Relaxed surfaces of SbAs3Mg6 (Ia-3)

Miller indices refer to the conventional cell with roughly a = 12.6 Å. A slab's termination, or an adsorbate's site, needn't be the most stable one. Unless it was free, the lattice is the bulk crystal's, which may come from another functional.

A (111) slab (36 As, 72 Mg and 12 Sb atoms), relaxed in r2SCAN:
120
Lattice="17.8208 0 0 8.9104 15.4333 0 0 0 23.9641" pbc="T T F"
Mg 6.644 3.751 7.517
Mg 11.251 3.878 7.517
Mg 8.837 7.804 7.517
Mg 9.129 0.013 7.79
Mg 4.358 7.521 7.79
Mg 13.245 7.899 7.79
Mg 13.163 0.031 8.091
Mg 2.356 4.018 8.091
Sb 8.91 5.144 8.053
Sb 17.728 5.133 8.057
Mg 18.031 7.87 8.103
Mg 15.621 11.316 8.103
Mg 11.212 11.384 8.091
Mg 19.811 11.68 8.103
Sb 22.332 12.786 8.057
Sb 13.403 12.948 8.057
As 6.937 1.356 8.24
As 13.178 5.329 8.24
As 6.616 8.748 8.24
As 15.6 8.769 8.253
As 20.247 9.125 8.253
As 17.615 12.972 8.253
As 15.423 1.145 8.465
As 2.19 1.505 8.465
As 11.116 1.516 8.475
As 4.665 5.048 8.475
As 10.95 8.869 8.475
As 9.118 12.784 8.465
Mg 17.585 2.43 8.967
Mg 24.745 14.014 8.967
Mg 11.133 14.422 8.967
Mg 4.611 2.1 9.241
Mg 13.697 2.943 9.241
Mg 8.423 10.391 9.241
Mg 15.437 6.194 9.253
Mg 22.559 10.272 9.253
Mg 15.466 14.401 9.253
Mg 8.787 2.632 9.64
Mg 11.148 6.293 9.64
Mg 6.797 6.508 9.64
Mg 18.094 5.193 10.949
Mg 15.547 9.01 10.872
Mg 20.065 8.959 10.872
Mg 13.271 12.6 10.949
Mg 17.85 12.897 10.872
Mg 22.097 13.073 10.949
Mg 15.569 1.017 11.14
Mg 2.006 1.441 11.14
Mg 9.156 12.975 11.14
Mg 11.183 1.078 11.161
Mg 4.252 5.209 11.161
Mg 11.296 9.146 11.161
As 17.591 2.671 11.767
As 24.532 13.899 11.767
As 11.339 14.296 11.767
As 15.761 6.492 11.871
As 22.139 10.403 11.871
As 15.563 13.972 11.871
Sb 4.455 2.572 11.982
Sb 13.366 2.572 11.982
Sb 8.91 10.289 11.982
Sb 17.821 10.289 11.982
As 20.079 6.606 12.093
As 13.502 10.174 12.093
As 19.881 14.086 12.093
As 9.14 2.473 12.197
As 6.482 6.282 12.197
As 11.109 6.679 12.197
Mg 6.904 3.703 12.824
Mg 11.162 4.128 12.824
Mg 15.548 4.067 12.803
Mg 8.665 7.603 12.824
Mg 24.346 11.432 12.803
Mg 13.569 15.368 12.803
Mg 13.544 7.505 13.015
Mg 22.37 7.977 13.015
Mg 17.548 15.384 13.015
Mg 17.792 7.681 13.092
Mg 15.577 11.618 13.092
Mg 20.094 11.568 13.092
Mg 17.945 2.512 14.324
Mg 11.024 14.07 14.324
Mg 24.494 14.284 14.324
Mg 13.034 2.201 14.723
Mg 4.3 3.045 14.723
Mg 20.176 6.177 14.711
Mg 9.397 10.187 14.723
Mg 13.082 10.306 14.711
Mg 20.205 14.384 14.711
Mg 9.146 2.715 14.997
Mg 6.688 6.155 14.997
Mg 10.897 6.563 14.997
As 4.245 0.096 15.489
As 6.72 3.64 15.499
As 15.615 3.628 15.489
As 11.309 4 15.499
As 8.703 7.794 15.499
As 6.871 11.709 15.489
As 19.795 3.788 15.724
As 18.026 7.606 15.711
As 15.395 11.452 15.711
As 11.204 11.83 15.724
As 20.042 11.808 15.711
As 22.463 15.249 15.724
Sb 0 0 15.911
Sb 9.004 0.011 15.908
Mg 6.554 1.126 15.873
Mg 13.569 5.113 15.873
Sb 4.418 7.63 15.908
Sb 13.309 7.792 15.908
Mg 15.831 8.898 15.861
Mg 6.609 9.194 15.873
Mg 20.021 9.261 15.861
Mg 17.611 12.708 15.861
Mg 17.603 5.131 16.175
Mg 22.397 12.679 16.175
Mg 13.463 13.057 16.175
Mg 15.481 1.266 16.447
Mg 2.266 1.394 16.447
Mg 8.984 12.774 16.447

A (110) slab (24 As, 48 Mg and 8 Sb atoms), relaxed in r2SCAN with the first 40 atoms held:
80
Lattice="10.913 0 0 -3.6377 10.2889 0 0 0 30.3886" pbc="T T F"
Mg 6.416 5.214 11.615
As 0.155 7.607 11.702
Mg 2.905 7.832 11.693
Mg 9.729 2.528 11.813
Sb 0 0 11.892
Sb 3.638 5.144 11.892
Mg -2.453 7.761 11.97
Mg 4.371 2.457 12.09
As 7.121 2.682 12.081
Mg 0.859 5.075 12.168
As 7.121 6.54 13.93
Mg 0.733 8.889 13.92
Mg 1.184 1.332 14.042
Mg 6.542 1.057 14.118
As -0.155 3.64 14.119
As 3.483 8.784 14.119
Mg 6.091 9.093 14.12
Mg 8.136 4.133 14.196
As 3.792 1.177 14.309
Mg 4.499 6.226 14.318
Mg 0.861 5.074 16.07
Mg 8.135 7.512 16.149
As -3.483 10.179 16.157
Sb 7.275 2.572 16.347
Mg 4.497 2.846 16.269
Sb 0 7.717 16.347
Mg 10.054 2.298 16.425
As 3.483 5.254 16.536
Mg 2.778 7.921 16.545
Mg 2.777 0.07 16.623
As -0.155 3.968 18.385
Mg 6.414 9.207 18.375
Mg 6.414 1.012 18.497
As 3.792 1.505 18.574
Mg 8.008 4.088 18.575
Mg 4.822 6.341 18.573
As 7.43 6.649 18.574
Mg 2.453 3.813 18.652
Mg -0.733 6.544 18.773
As 3.792 8.893 18.764
Sb 7.246 2.619 7.134
Sb 0.062 7.671 7.12
As 3.76 4.938 7.217
Mg 4.494 2.524 7.425
Mg 8.154 0.049 7.455
As 10.709 0.141 7.618
Mg -2.43 8.333 7.762
Mg 9.864 2.602 7.945
Mg 2.597 7.06 7.897
Mg 6.152 5.094 8.084
Mg -0.729 6.198 9.408
As 3.449 9.067 9.437
Mg 2.787 4.023 9.453
Mg 0.655 9.141 9.485
As 7.49 6.656 9.639
Mg 1.168 1.192 9.665
As 3.782 1.438 9.688
Mg 6.082 8.956 9.74
Mg 6.523 1.464 9.776
As 0.157 3.747 9.878
Mg 2.707 0.111 20.558
As 7.403 2.44 20.594
Mg -0.762 2.645 20.579
Mg 2.544 7.69 20.837
Mg 4.802 2.561 20.891
Sb 3.808 5.167 20.9
Sb 7.198 10.202 20.86
Mg 8.039 7.523 21.026
As -0.105 7.853 21.023
Mg 4.409 10.214 21.149
Mg 2.235 3.757 22.566
Mg 7.957 3.925 22.612
Mg -0.823 6.105 22.822
Mg 5.137 6.939 22.766
As 3.421 1.421 22.878
Mg 1.065 9.494 22.868
Mg 0.841 1.207 23.053
As -0.278 3.57 23.056
As 3.469 8.847 23.086
As 7.567 6.331 23.301
